Relaxed surfaces of Nb12O29 (C2/m)

Miller indices refer to the conventional cell with roughly a = 21.1 Å, b = 3.9 Å, c = 16.0 Å, beta = 113.1°. A slab's termination, or an adsorbate's site, needn't be the most stable one. Unless it was free, the lattice is the bulk crystal's, which may come from another functional.

A (110) slab (36 Nb and 87 O atoms, net moment 5.1 μB), relaxed in r2SCAN with the first 41 atoms held:
123
Lattice="10.5951 0 0 -4.5019 14.5626 0 0 0 25.6569" pbc="T T F"
O 5.083 12.832 11.128
O 3.27 6.47 11.284
O 5.1 8.57 11.459
O 3.234 2.511 11.581
Nb 5.488 6.315 11.703
O 5.372 4.538 11.818
O -1.246 13.006 11.897
Nb 5.463 2.438 11.996
O 7.281 6.573 12.012
O 5.347 0.539 12.12
O -1.283 8.869 12.208
O 7.245 2.551 12.314
Nb 0.97 13.217 12.288
Nb -1.356 6.412 12.383
O -1.227 4.675 12.54
O 1.002 11.081 12.457
Nb 0.923 9.315 12.578
O 2.75 13.187 12.616
Nb 9.227 2.463 12.684
O 0.665 6.95 12.713
O 9.224 0.574 12.828
O 2.685 8.76 12.944
O 0.6 2.523 13.04
Nb 4.718 13.247 12.973
Nb 2.427 6.395 13.078
O 4.577 11.035 13.117
O 2.348 4.629 13.199
Nb 4.707 9.299 13.274
O -3.894 13.159 13.343
Nb 2.381 2.493 13.369
O 4.634 6.841 13.449
O 2.505 0.608 13.537
O 6.665 9.137 13.645
Nb -2.112 13.272 13.661
O 4.597 2.704 13.759
O -2.021 11.172 13.839
Nb -2.137 9.395 13.954
O 0.116 13.199 14.076
O -1.75 7.14 14.198
O 0.08 9.241 14.373
O 8.862 2.878 14.528
O 5.753 12.612 7.366
O 6.15 4.194 7.698
O 4.064 6.003 7.688
O 5.873 8.075 7.826
Nb 6.144 6.147 7.933
O 8.198 6.361 7.853
O 4.049 2.312 8.016
O 6.024 0.304 8.05
O 8.018 2.308 8.162
O -0.491 12.785 8.224
Nb 6.041 2.337 8.256
O 1.514 10.721 8.318
O -0.537 8.529 8.508
Nb 1.434 13.051 8.543
O -0.545 4.411 8.633
O 1.316 6.759 8.581
Nb -0.731 6.192 8.662
O 3.289 12.792 8.691
Nb 1.45 9.009 8.837
O 1.178 2.242 8.881
O 9.778 0.333 8.988
Nb 9.75 2.168 8.973
Nb 5.253 12.861 8.984
O 3.306 8.427 9.131
Nb 3.1 6.116 9.222
O 5.191 10.692 9.272
Nb 2.905 2.268 9.507
O 2.842 4.342 9.536
Nb 5.319 8.941 9.465
O -3.257 12.868 9.544
O 5.3 6.47 9.74
O 3.106 0.392 9.816
O 7.349 8.874 9.904
Nb -1.515 13.02 9.852
O 5.677 2.462 10.016
Nb -1.47 9.143 10.14
O -1.297 10.919 10.086
O 0.933 13.039 10.317
O -1.094 6.775 10.416
O 0.851 9.024 10.623
O 9.473 2.583 10.686
O 2.5 6.686 15.034
O 4.473 13.127 14.971
O 4.445 8.935 15.241
O 2.418 2.671 15.34
Nb 4.82 6.568 15.517
O 4.648 4.792 15.571
O -2.326 13.248 15.641
O 4.746 0.756 15.841
Nb 4.866 2.69 15.805
O 6.597 6.836 15.753
O -1.949 9.24 15.917
O 6.607 2.842 16.113
O 0.509 11.368 16.121
Nb 0.446 13.442 16.15
Nb -1.969 6.769 16.192
O 8.755 5.018 16.385
Nb 0.251 9.594 16.435
O 0.045 7.283 16.526
O 8.669 0.815 16.669
Nb 8.693 2.849 16.673
Nb 4.196 13.542 16.684
Nb 1.901 6.701 16.82
O 2.172 13.468 16.776
O 0.062 2.918 16.966
Nb 4.082 9.518 16.995
O 3.896 11.299 17.024
Nb 1.916 2.659 17.114
O 3.888 7.181 17.149
O 2.035 8.952 17.076
O 1.836 4.989 17.339
O 3.841 2.925 17.432
Nb -2.69 13.373 17.401
O 5.928 13.402 17.495
O 1.828 0.844 17.607
O -0.698 13.398 17.641
Nb -2.794 9.563 17.724
O 8.072 7.636 17.831
O 5.748 9.35 17.804
O -0.713 9.707 17.969
O -2.8 11.516 17.958
O 8.192 3.098 18.291

A (40-1) slab (24 Nb and 58 O atoms, net moment 3.1 μB), relaxed in r2SCAN:
82
Lattice="3.8116 0 0 1.9058 29.1063 0 0 0 29.4331" pbc="T T F"
O 3.812 8.287 7.494
O 3.812 12.505 7.622
O 1.906 10.517 7.748
O 3.812 16.563 7.854
Nb 1.906 8.759 7.965
O 1.906 14.519 7.995
Nb 1.906 12.626 8.141
O 3.812 20.774 8.121
O 1.906 18.524 8.26
Nb 1.906 16.405 8.36
Nb 1.906 20.279 8.545
O 1.906 8.476 9.742
O 1.906 12.428 9.918
O 1.906 16.372 10.147
O 1.906 20.498 10.341
O 3.812 8.086 11.676
Nb 1.906 8.547 11.79
O 3.812 12.212 11.899
Nb 1.906 12.478 11.958
O 1.906 14.342 12.028
O 1.906 10.271 12.07
Nb 1.906 16.259 12.171
O 3.812 16.478 12.218
O 1.906 18.39 12.191
Nb 1.906 20.16 12.343
O 3.812 20.778 12.427
O 1.906 22.43 12.792
O 3.812 24.609 12.95
O 1.906 26.584 12.944
O 3.812 1.547 13.191
O 3.812 28.59 13.229
Nb 3.812 22.826 13.254
O 3.812 5.52 13.448
Nb 3.812 26.672 13.435
Nb 1.906 1.349 13.692
O 1.906 7.696 13.674
O 1.906 3.476 13.843
Nb 1.906 5.274 13.941
O 1.906 12.348 13.967
O 1.906 16.124 14.219
O 1.906 20.01 14.398
O 3.812 22.593 15.035
O 3.812 26.479 15.214
O 1.906 1.15 15.466
Nb 1.906 8.223 15.492
O 1.906 10.021 15.59
Nb 1.906 12.148 15.742
O 1.906 5.801 15.759
O 3.812 7.978 15.985
Nb 1.906 15.932 15.998
O 3.812 11.95 16.242
O 1.906 14.013 16.204
Nb 1.906 19.778 16.179
O 3.812 16.019 16.49
O 1.906 17.995 16.483
O 3.812 20.174 16.641
O 1.906 21.825 17.006
Nb 3.812 22.444 17.09
O 3.812 24.213 17.242
O 1.906 26.125 17.215
Nb 3.812 26.344 17.262
O 1.906 3.226 17.363
O 3.812 28.261 17.405
Nb 1.906 1.019 17.475
O 3.812 1.285 17.534
Nb 1.906 4.95 17.644
O 3.812 5.411 17.757
O 3.812 22.105 19.092
O 3.812 26.231 19.286
O 1.906 1.069 19.515
O 1.906 5.021 19.691
Nb 3.812 22.324 20.888
Nb 3.812 26.199 21.074
O 3.812 24.08 21.173
Nb 1.906 0.871 21.292
O 1.906 21.829 21.312
O 3.812 28.085 21.438
Nb 1.906 4.738 21.468
O 1.906 26.041 21.579
O 1.906 2.98 21.686
O 3.812 0.992 21.811
O 3.812 5.21 21.939

A (100) slab (24 Nb and 58 O atoms, net moment 2.4 μB), relaxed in r2SCAN:
82
Lattice="3.8116 0 0 0 15.786 0 0 0 37.1764" pbc="T T F"
O 0 7.602 7.464
Nb 1.906 7.889 8.066
O 1.906 9.605 8.484
O 0 11.512 9.009
Nb 1.906 11.492 9.541
O 1.906 6.99 9.631
O 1.906 13.339 9.938
O 0 15.257 10.632
Nb 1.906 14.926 11.049
O 1.906 10.76 11.163
O 0 5.989 11.351
Nb 1.906 6.41 11.58
O 1.906 1.079 11.819
O 0 3.106 12.159
O 1.906 7.955 12.384
Nb 1.906 2.72 12.541
O 1.906 14.189 12.662
O 0 9.828 12.901
O 1.906 4.986 13.137
Nb 1.906 10.02 13.102
O 1.906 11.728 13.869
O 1.906 2.526 14.387
Nb 1.906 13.484 14.597
O 0 13.737 14.647
O 1.906 9.163 14.872
Nb 1.906 4.861 15.035
O 1.906 15.54 15.286
O 0 4.468 15.419
O 1.906 6.527 15.637
Nb 1.906 1.301 16.118
O 0 1.831 16.384
O 1.906 12.797 16.459
Nb 1.906 8.481 16.563
O 1.906 3.615 16.94
O 0 8.137 16.976
O 1.906 10.176 17.408
Nb 0 3.772 17.576
O 1.906 0.66 18.002
Nb 1.906 11.962 18.087
O 0 5.46 18.163
O 1.906 7.445 18.554
O 0 11.858 18.623
O 1.906 13.843 19.013
Nb 0 7.341 19.089
O 0 2.857 19.174
Nb 1.906 15.531 19.601
O 0 9.128 19.769
O 1.906 11.167 20.2
O 0 15.688 20.236
Nb 0 10.823 20.613
O 0 6.506 20.717
O 1.906 1.686 20.792
Nb 0 2.217 21.059
O 0 12.776 21.539
O 1.906 14.835 21.758
O 0 3.764 21.891
Nb 0 14.443 22.142
O 0 10.14 22.304
O 1.906 5.566 22.53
Nb 0 5.819 22.579
O 0 0.991 22.789
O 0 7.575 23.307
O 0 14.317 24.04
Nb 0 9.284 24.075
O 1.906 9.475 24.275
O 0 5.114 24.514
Nb 0 0.797 24.635
O 0 11.349 24.792
O 1.906 0.411 25.018
O 0 2.438 25.358
Nb 0 12.893 25.596
O 1.906 13.314 25.825
O 0 8.543 26.013
Nb 0 4.377 26.127
O 1.906 4.046 26.544
O 0 5.964 27.239
O 0 12.314 27.546
Nb 0 7.812 27.635
O 1.906 7.791 28.167
O 0 9.698 28.693
Nb 0 11.414 29.11
O 1.906 11.701 29.712

A (310) slab (48 Nb and 116 O atoms, net moment 5.3 μB), relaxed in r2SCAN with the first 90 atoms held:
164
Lattice="11.8875 0 0 5.4307 14.8224 0 0 0 30.5151" pbc="T T F"
O 8.152 0.239 11.699
O 1.1 2.325 11.76
Nb 9.732 4.218 11.768
O 11.74 8.68 11.977
O 4.633 10.844 11.991
Nb 1.211 0.484 12.2
O 9.843 2.377 12.208
O 2.791 4.462 12.269
O 5.488 0.23 12.428
Nb 9.74 0.501 12.535
Nb 4.568 8.423 12.451
O 13.55 11.107 12.492
O 6.67 13.211 12.646
O 11.707 4.613 12.793
O 9.303 8.648 12.838
O 4.684 6.728 12.864
Nb 6.6 11.469 12.964
O 15.252 13.268 13.002
O 2.797 0.605 13.064
Nb 4.558 4.544 13.242
O 6.37 9.123 13.317
O 10.934 10.866 13.296
Nb 15.148 11.513 13.304
O 11.726 0.618 13.623
O 4.555 2.687 13.621
O 9.271 4.755 13.618
Nb 11.279 8.683 13.937
O 3.606 9.33 13.946
O 8.17 11.072 13.925
Nb 4.551 0.83 14
O 6.312 4.769 14.178
O 11.176 6.928 14.239
Nb 7.94 8.727 14.277
O 9.29 0.761 14.449
O 5.237 11.548 14.404
O 9.856 13.468 14.378
O 7.87 6.985 14.595
Nb 11.257 4.872 14.707
O 12.877 9.088 14.749
O 3.621 5.144 14.813
Nb 9.972 11.772 14.79
O 6.319 0.911 14.973
O 11.154 2.997 15.034
Nb 7.899 4.89 15.041
O 9.907 9.352 15.25
O 14.688 11.516 15.265
Nb 11.265 1.155 15.474
O 8.01 3.048 15.481
O 12.845 5.134 15.542
O 3.655 0.901 15.702
Nb 14.623 9.095 15.725
Nb 7.907 1.173 15.809
O 11.717 11.779 15.766
O 16.724 13.882 15.92
O 9.874 5.284 16.067
O 2.85 7.4 16.137
O 7.469 9.319 16.111
Nb 4.766 12.14 16.238
O 0.964 1.276 16.337
O 13.419 13.939 16.276
Nb 2.725 5.215 16.515
O 4.537 9.795 16.59
O 9.101 11.537 16.57
Nb 13.315 12.185 16.578
O 9.893 1.29 16.897
O 2.721 3.358 16.894
O 7.437 5.427 16.892
Nb 9.446 9.355 17.211
O 13.66 10.002 17.219
O 6.337 11.744 17.198
Nb 2.718 1.501 17.274
O 4.479 5.44 17.451
O 9.342 7.6 17.513
Nb 6.107 9.399 17.551
O 7.456 1.432 17.722
O 15.292 12.22 17.678
O 8.023 14.139 17.651
O 6.036 7.657 17.869
Nb 9.423 5.544 17.98
O 11.044 9.76 18.023
O 13.676 5.815 18.087
Nb 8.138 12.444 18.064
O 4.485 1.583 18.247
O 9.321 3.668 18.307
Nb 6.065 5.561 18.315
O 8.073 10.023 18.524
O 12.854 12.187 18.538
Nb 9.432 1.827 18.747
O 6.176 3.72 18.755
O 11.012 5.806 18.816
O 3.199 4.999 7.205
Nb 3.61 6.758 7.83
O 5.377 7.634 7.897
O 3.075 1.461 8.04
Nb 3.298 3.379 8.297
O 5.104 3.545 8.671
O 14.152 7.724 8.681
O 8.474 12.574 8.843
Nb 8.592 14.568 9.036
Nb 6.584 7.513 9.365
O 6.765 5.733 9.459
O 2.15 3.768 9.631
O 10.312 14.638 9.628
O 11.273 7.857 9.682
O 8.289 8.556 9.73
Nb 8.425 10.911 9.773
Nb 6.467 3.669 10.106
O 12.845 10.052 10.14
O 6.572 1.797 10.189
Nb 13.23 7.971 10.39
O 7.442 14.82 10.404
O 11.123 4.157 10.52
O 10.106 10.408 10.514
O 8.245 3.958 10.633
O 5.628 8.154 10.749
O 13.096 6.227 10.881
Nb 9.921 8.066 10.908
O 11.929 12.785 10.882
Nb 11.842 14.779 10.917
O 7.203 10.964 11.098
O 11.125 0.139 11.35
O 9.541 6.361 11.293
Nb 13.027 4.21 11.391
O 14.788 8.381 11.434
Nb 11.932 10.975 11.407
O 5.496 4.209 11.503
O 1.794 1.524 18.988
O 9.844 12.496 18.988
O 14.682 14.612 18.979
Nb 6.161 1.836 19.109
Nb 12.665 9.981 19.088
O 8.038 5.912 19.155
O 5.338 9.771 19.372
O 12.85 8.22 19.61
Nb 14.653 12.937 19.59
O 11.522 14.671 19.574
O 12.656 4.024 19.794
Nb 12.613 6.214 19.801
O 7.141 12.309 19.839
O 10.954 1.768 19.947
O 8.023 1.969 19.997
O 14.601 10.56 20.114
Nb 11.33 12.947 20.126
O 5.463 6.014 20.203
Nb 12.728 2.349 20.278
O 11.73 10.886 20.379
O 2.699 5.939 20.592
O 16.301 13.105 20.555
Nb 4.301 9.864 20.846
O 13.249 13.057 20.831
O 4.998 2.251 20.906
Nb 6.197 12.777 21.287
O 7.004 14.793 21.269
O 12.09 6.127 21.446
Nb 4.192 6.205 21.456
O 10.006 13.462 21.541
O 2.151 2.727 21.727
O 4.185 8.144 21.723
O 5.284 11.039 21.874
Nb 3.91 2.719 22.238
Nb 8.49 14.254 22.296
O 4.297 4.59 22.61
O 7.42 12.867 22.945
O 3.717 1.047 23.219

A (11-1) slab (36 Nb and 87 O atoms, net moment 5.8 μB), relaxed in r2SCAN with the first 43 atoms held:
123
Lattice="10.5951 0 0 -3.8163 14.7571 0 0 0 26.534" pbc="T T F"
Nb 3.113 4.898 11.294
Nb 1.609 7.85 11.55
O 9.548 1.129 11.806
O 5.319 5.236 11.766
O 3.371 7.22 11.764
O -0.561 11.593 11.827
O 1.688 9.589 11.881
Nb 5.392 7.658 12.219
Nb 1.656 11.698 12.258
O 7.35 7.407 12.537
O 5.263 9.378 12.507
O 3.234 0.851 12.551
O -1.064 5.336 12.566
O 3.436 11.586 12.568
O 1.531 13.564 12.573
Nb 5.463 0.675 12.934
Nb -1.452 7.579 12.902
Nb 5.404 11.553 12.928
O -1.335 9.327 13.24
O 7.245 0.704 13.27
O 5.372 2.752 13.294
O 3.27 4.756 13.267
O 0.766 7.323 13.267
O 7.387 11.374 13.264
O 5.408 13.418 13.267
Nb 9.227 0.525 13.606
Nb 5.488 4.5 13.632
Nb -1.426 11.403 13.6
O 0.6 0.493 13.966
O 9.369 2.701 14.027
O 7.281 4.671 13.997
O 5.1 6.743 13.967
O 0.802 11.228 13.983
O -1.311 13.272 13.961
Nb 2.381 0.381 14.276
Nb 9.239 4.421 14.315
O 4.597 0.486 14.707
O 2.348 2.49 14.653
O 5.083 10.95 14.728
O 0.665 4.858 14.77
O -1.283 6.843 14.768
Nb 2.427 4.229 14.983
Nb 0.923 7.18 15.24
O 0.362 8.488 7.469
O 2.318 10.646 7.567
O 4.208 8.266 7.836
O 9.933 1.842 8.038
Nb 2.328 8.826 7.957
O 7.925 8.12 8.295
O 0.215 12.225 8.297
O 2.172 14.28 8.347
Nb 6.024 8.494 8.588
O 4.152 12.311 8.592
Nb 2.226 12.382 8.559
O 6.037 10.262 8.655
O 6.047 3.208 8.922
Nb -0.789 8.198 8.893
O 3.956 1.376 8.958
O -0.587 6.228 8.99
O -2.625 12.087 9.154
Nb 6 1.264 9.258
Nb 5.977 12.328 9.299
O 6.081 14.131 9.439
O 7.789 1.254 9.623
O 1.625 8.085 9.589
O -0.815 9.94 9.607
Nb 9.855 1.403 9.694
O 4.116 5.3 9.664
Nb -0.89 11.993 9.775
Nb 5.999 4.825 9.867
O 1.235 1.227 10.098
O -0.594 3.458 10.24
O 5.79 7.709 10.234
O 7.804 5.254 10.288
O 1.813 11.954 10.284
O -0.759 13.844 10.338
Nb 2.983 1.018 10.494
Nb -0.8 5.2 10.566
O 5.364 1.08 11.007
O 3.043 3.125 11.018
O 1.349 5.564 11.041
O 5.753 11.735 10.964
O -0.588 7.582 11.089
O 4.625 4.497 15.445
O 2.688 6.515 15.493
O 0.994 8.954 15.516
O -1.328 10.999 15.527
O 8.878 0.343 15.57
Nb 4.836 6.879 15.968
Nb 1.054 11.061 16.039
O 2.223 0.125 16.25
O 6.828 6.825 16.246
O 0.979 12.992 16.196
O 8.842 4.37 16.3
O 4.631 8.621 16.294
O 2.802 10.852 16.436
Nb 8.632 7.254 16.667
Nb 4.926 0.085 16.759
Nb 4.776 10.676 16.84
O 4.851 2.139 16.927
O 2.412 3.994 16.945
O -0.079 6.779 16.87
O 6.842 10.825 16.911
O 4.734 12.705 17.095
Nb 4.839 14.508 17.235
Nb -1.963 10.815 17.276
O 2.845 14.749 17.38
O 4.624 5.851 17.544
Nb 4.825 3.881 17.641
O -2.011 8.871 17.612
O 0.08 10.703 17.576
O 8.595 1.817 17.879
Nb 8.608 3.585 17.946
O 6.663 14.525 17.942
Nb -2.006 14.454 17.975
O 6.706 3.959 18.239
O -1.952 12.556 18.187
O 0.005 14.611 18.237
O 4.699 10.236 18.496
Nb 1.708 3.253 18.577
O -0.171 3.813 18.698
O 1.719 1.433 18.967
O 3.675 3.591 19.065
